Relaxed structures from a DFT study of BAs (F-43m); in tension along [100]

They can include metastable forms, forms that only their symmetry keeps from distorting, and reference structures, such as a clean host or a free molecule. Many lattices were held, and may come from another functional.

The crystal (BAs), relaxed in r2SCAN with its tensile strain held at 1% and its other strains free:
{"group": "I-4m2", "cell": {"a": 3.378, "c": 4.834}, "sites": [["As", "2d", 0, 0.5, 0.75], ["B", "2a", 0, 0, 0]]}

The crystal (BAs), relaxed in r2SCAN with its tensile strain held at 2.5% and its other strains free:
{"group": "I-4m2", "cell": {"a": 3.37, "c": 4.906}, "sites": [["As", "2d", 0, 0.5, 0.75], ["B", "2a", 0, 0, 0]]}

The crystal (BAs), relaxed in r2SCAN with its tensile strain held at 5% and its other strains free:
{"group": "I-4m2", "cell": {"a": 3.358, "c": 5.025}, "sites": [["As", "2d", 0, 0.5, 0.75], ["B", "2a", 0, 0, 0]]}

The crystal (BAs), relaxed in r2SCAN with its tensile strain held at 7.5% and its other strains free:
{"group": "I-4m2", "cell": {"a": 3.35, "c": 5.145}, "sites": [["As", "2d", 0, 0.5, 0.75], ["B", "2a", 0, 0, 0]]}

The crystal (BAs), relaxed in r2SCAN with its tensile strain held at 10% and its other strains free:
{"group": "I-4m2", "cell": {"a": 3.343, "c": 5.265}, "sites": [["As", "2d", 0, 0.5, 0.75], ["B", "2a", 0, 0, 0]]}

The crystal (BAs), relaxed in r2SCAN with its tensile strain held at 12.5% and its other strains free:
{"group": "I-4m2", "cell": {"a": 3.34, "c": 5.384}, "sites": [["As", "2d", 0, 0.5, 0.75], ["B", "2a", 0, 0, 0]]}

The crystal (BAs), relaxed in r2SCAN with its tensile strain held at 15% and its other strains free:
{"group": "I-4m2", "cell": {"a": 3.336, "c": 5.504}, "sites": [["As", "2d", 0, 0.5, 0.75], ["B", "2a", 0, 0, 0]]}

The crystal (BAs), relaxed in r2SCAN with its tensile strain held at 17.5% and its other strains free:
{"group": "I-4m2", "cell": {"a": 3.336, "c": 5.624}, "sites": [["As", "2d", 0, 0.5, 0.75], ["B", "2a", 0, 0, 0]]}

The crystal (BAs), relaxed in r2SCAN with its tensile strain held at 20% and its other strains free:
{"group": "I-4m2", "cell": {"a": 3.339, "c": 5.743}, "sites": [["As", "2d", 0, 0.5, 0.75], ["B", "2a", 0, 0, 0]]}

The crystal (BAs), relaxed in r2SCAN with its tensile strain held at 22.5% and its other strains free:
{"group": "I-4m2", "cell": {"a": 3.343, "c": 5.863}, "sites": [["As", "2d", 0, 0.5, 0.75], ["B", "2a", 0, 0, 0]]}

The crystal (BAs), relaxed in r2SCAN with its tensile strain held at 25% and its other strains free:
{"group": "I-4m2", "cell": {"a": 3.349, "c": 5.982}, "sites": [["As", "2d", 0, 0.5, 0.75], ["B", "2a", 0, 0, 0]]}

The crystal (BAs), relaxed in r2SCAN with its tensile strain held at 27.5% and its other strains free:
{"group": "I-4m2", "cell": {"a": 3.352, "c": 6.102}, "sites": [["As", "2d", 0, 0.5, 0.75], ["B", "2a", 0, 0, 0]]}

The crystal (BAs), relaxed in r2SCAN with its tensile strain held at 30% and its other strains free:
{"group": "I-4m2", "cell": {"a": 3.351, "c": 6.222}, "sites": [["As", "2d", 0, 0.5, 0.75], ["B", "2a", 0, 0, 0]]}

The crystal (BAs), relaxed in r2SCAN with its tensile strain held at 35% and its other strains free:
{"group": "I-4m2", "cell": {"a": 3.35, "c": 6.461}, "sites": [["As", "2d", 0, 0.5, 0.75], ["B", "2a", 0, 0, 0]]}

The crystal (BAs), relaxed in r2SCAN with its tensile strain held at 37.5% and its other strains free:
{"group": "I-4m2", "cell": {"a": 3.337, "c": 6.581}, "sites": [["As", "2d", 0, 0.5, 0.75], ["B", "2a", 0, 0, 0]]}

The crystal (BAs), relaxed in r2SCAN with its tensile strain held at 32.5% and its other strains free:
{"group": "I-4m2", "cell": {"a": 3.35, "c": 6.341}, "sites": [["As", "2d", 0, 0.5, 0.75], ["B", "2a", 0, 0, 0]]}

The crystal (BAs), relaxed in PBEsol with its tensile strain held at 1% and its other strains free:
{"group": "I-4m2", "cell": {"a": 3.364, "c": 4.814}, "sites": [["As", "2d", 0, 0.5, 0.75], ["B", "2a", 0, 0, 0]]}

The crystal (BAs), relaxed in PBEsol with its tensile strain held at 2.5% and its other strains free:
{"group": "I-4m2", "cell": {"a": 3.355, "c": 4.886}, "sites": [["As", "2d", 0, 0.5, 0.75], ["B", "2a", 0, 0, 0]]}

The crystal (BAs), relaxed in PBEsol with its tensile strain held at 5% and its other strains free:
{"group": "I-4m2", "cell": {"a": 3.342, "c": 5.005}, "sites": [["As", "2d", 0, 0.5, 0.75], ["B", "2a", 0, 0, 0]]}

The crystal (BAs), relaxed in PBEsol with its tensile strain held at 7.5% and its other strains free:
{"group": "I-4m2", "cell": {"a": 3.331, "c": 5.124}, "sites": [["As", "2d", 0, 0.5, 0.75], ["B", "2a", 0, 0, 0]]}

The crystal (BAs), relaxed in PBEsol with its tensile strain held at 10% and its other strains free:
{"group": "I-4m2", "cell": {"a": 3.324, "c": 5.243}, "sites": [["As", "2d", 0, 0.5, 0.75], ["B", "2a", 0, 0, 0]]}

The crystal (BAs), relaxed in PBEsol with its tensile strain held at 12.5% and its other strains free:
{"group": "I-4m2", "cell": {"a": 3.318, "c": 5.363}, "sites": [["As", "2d", 0, 0.5, 0.75], ["B", "2a", 0, 0, 0]]}

The crystal (BAs), relaxed in PBEsol with its tensile strain held at 15% and its other strains free:
{"group": "I-4m2", "cell": {"a": 3.315, "c": 5.482}, "sites": [["As", "2d", 0, 0.5, 0.75], ["B", "2a", 0, 0, 0]]}

The crystal (BAs), relaxed in PBEsol with its tensile strain held at 17.5% and its other strains free:
{"group": "I-4m2", "cell": {"a": 3.312, "c": 5.601}, "sites": [["As", "2d", 0, 0.5, 0.75], ["B", "2a", 0, 0, 0]]}

The crystal (BAs), relaxed in PBEsol with its tensile strain held at 20% and its other strains free:
{"group": "I-4m2", "cell": {"a": 3.312, "c": 5.72}, "sites": [["As", "2d", 0, 0.5, 0.75], ["B", "2a", 0, 0, 0]]}

The crystal (BAs), relaxed in PBEsol with its tensile strain held at 22.5% and its other strains free:
{"group": "I-4m2", "cell": {"a": 3.313, "c": 5.839}, "sites": [["As", "2d", 0, 0.5, 0.75], ["B", "2a", 0, 0, 0]]}

The crystal (BAs), relaxed in PBEsol with its tensile strain held at 25% and its other strains free:
{"group": "I-4m2", "cell": {"a": 3.315, "c": 5.958}, "sites": [["As", "2d", 0, 0.5, 0.75], ["B", "2a", 0, 0, 0]]}

The crystal (BAs), relaxed in PBEsol with its tensile strain held at 27.5% and its other strains free:
{"group": "I-4m2", "cell": {"a": 3.315, "c": 6.078}, "sites": [["As", "2d", 0, 0.5, 0.75], ["B", "2a", 0, 0, 0]]}

The crystal (BAs), relaxed in PBEsol with its tensile strain held at 30% and its other strains free:
{"group": "I-4m2", "cell": {"a": 3.312, "c": 6.197}, "sites": [["As", "2d", 0, 0.5, 0.75], ["B", "2a", 0, 0, 0]]}

The crystal (BAs), relaxed in PBEsol with its tensile strain held at 35% and its other strains free:
{"group": "I-4m2", "cell": {"a": 3.287, "c": 6.435}, "sites": [["As", "2d", 0, 0.5, 0.75], ["B", "2a", 0, 0, 0]]}

The crystal (BAs), relaxed in PBEsol with its tensile strain held at 37.5% and its other strains free:
{"group": "I-4m2", "cell": {"a": 3.258, "c": 6.554}, "sites": [["As", "2d", 0, 0.5, 0.75], ["B", "2a", 0, 0, 0]]}

The crystal (BAs), relaxed in PBEsol with its tensile strain held at 32.5% and its other strains free:
{"group": "I-4m2", "cell": {"a": 3.299, "c": 6.316}, "sites": [["As", "2d", 0, 0.5, 0.75], ["B", "2a", 0, 0, 0]]}

The crystal (BAs), relaxed in RPBE with its tensile strain held at 1% and its other strains free:
{"group": "I-4m2", "cell": {"a": 3.416, "c": 4.888}, "sites": [["As", "2d", 0, 0.5, 0.75], ["B", "2a", 0, 0, 0]]}

The crystal (BAs), relaxed in RPBE with its tensile strain held at 2.5% and its other strains free:
{"group": "I-4m2", "cell": {"a": 3.408, "c": 4.96}, "sites": [["As", "2d", 0, 0.5, 0.75], ["B", "2a", 0, 0, 0]]}

The crystal (BAs), relaxed in RPBE with its tensile strain held at 5% and its other strains free:
{"group": "I-4m2", "cell": {"a": 3.397, "c": 5.081}, "sites": [["As", "2d", 0, 0.5, 0.75], ["B", "2a", 0, 0, 0]]}

The crystal (BAs), relaxed in RPBE with its tensile strain held at 7.5% and its other strains free:
{"group": "I-4m2", "cell": {"a": 3.388, "c": 5.202}, "sites": [["As", "2d", 0, 0.5, 0.75], ["B", "2a", 0, 0, 0]]}

The crystal (BAs), relaxed in RPBE with its tensile strain held at 10% and its other strains free:
{"group": "I-4m2", "cell": {"a": 3.382, "c": 5.323}, "sites": [["As", "2d", 0, 0.5, 0.75], ["B", "2a", 0, 0, 0]]}

The crystal (BAs), relaxed in RPBE with its tensile strain held at 12.5% and its other strains free:
{"group": "I-4m2", "cell": {"a": 3.379, "c": 5.444}, "sites": [["As", "2d", 0, 0.5, 0.75], ["B", "2a", 0, 0, 0]]}

The crystal (BAs), relaxed in RPBE with its tensile strain held at 15% and its other strains free:
{"group": "I-4m2", "cell": {"a": 3.375, "c": 5.565}, "sites": [["As", "2d", 0, 0.5, 0.75], ["B", "2a", 0, 0, 0]]}

The crystal (BAs), relaxed in RPBE with its tensile strain held at 17.5% and its other strains free:
{"group": "I-4m2", "cell": {"a": 3.376, "c": 5.686}, "sites": [["As", "2d", 0, 0.5, 0.75], ["B", "2a", 0, 0, 0]]}

The crystal (BAs), relaxed in RPBE with its tensile strain held at 20% and its other strains free:
{"group": "I-4m2", "cell": {"a": 3.38, "c": 5.807}, "sites": [["As", "2d", 0, 0.5, 0.75], ["B", "2a", 0, 0, 0]]}

The crystal (BAs), relaxed in RPBE with its tensile strain held at 22.5% and its other strains free:
{"group": "I-4m2", "cell": {"a": 3.384, "c": 5.928}, "sites": [["As", "2d", 0, 0.5, 0.75], ["B", "2a", 0, 0, 0]]}

The crystal (BAs), relaxed in RPBE with its tensile strain held at 25% and its other strains free:
{"group": "I-4m2", "cell": {"a": 3.39, "c": 6.049}, "sites": [["As", "2d", 0, 0.5, 0.75], ["B", "2a", 0, 0, 0]]}

The crystal (BAs), relaxed in RPBE with its tensile strain held at 27.5% and its other strains free:
{"group": "I-4m2", "cell": {"a": 3.392, "c": 6.17}, "sites": [["As", "2d", 0, 0.5, 0.75], ["B", "2a", 0, 0, 0]]}

The crystal (BAs), relaxed in RPBE with its tensile strain held at 32.5% and its other strains free:
{"group": "I-4m2", "cell": {"a": 3.393, "c": 6.412}, "sites": [["As", "2d", 0, 0.5, 0.75], ["B", "2a", 0, 0, 0]]}

The crystal (BAs), relaxed in RPBE with its tensile strain held at 35% and its other strains free:
{"group": "I-4m2", "cell": {"a": 3.391, "c": 6.533}, "sites": [["As", "2d", 0, 0.5, 0.75], ["B", "2a", 0, 0, 0]]}

The crystal (BAs), relaxed in RPBE with its tensile strain held at 37.5% and its other strains free:
{"group": "I-4m2", "cell": {"a": 3.375, "c": 6.654}, "sites": [["As", "2d", 0, 0.5, 0.75], ["B", "2a", 0, 0, 0]]}

The crystal (BAs), relaxed in RPBE with its tensile strain held at 30% and its other strains free:
{"group": "I-4m2", "cell": {"a": 3.392, "c": 6.291}, "sites": [["As", "2d", 0, 0.5, 0.75], ["B", "2a", 0, 0, 0]]}
